Relaxed crystal structures

YRu2 (Fd-3m), no spin, relaxed in r2SCAN:
{"group": "Fd-3m", "origin": 2, "cell": {"a": 7.508}, "sites": [["Y", "8a", 0.125, 0.125, 0.125], ["Ru", "16d", 0.5, 0.5, 0.5]]}

YPd2 (Fd-3m), relaxed in r2SCAN:
{"group": "Fd-3m", "origin": 2, "cell": {"a": 7.651}, "sites": [["Y", "8a", 0.125, 0.125, 0.125], ["Pd", "16d", 0.5, 0.5, 0.5]]}

YRe2 (Fd-3m), relaxed in r2SCAN:
{"group": "Fd-3m", "origin": 2, "cell": {"a": 7.645}, "sites": [["Y", "8a", 0.125, 0.125, 0.125], ["Re", "16d", 0.5, 0.5, 0.5]]}
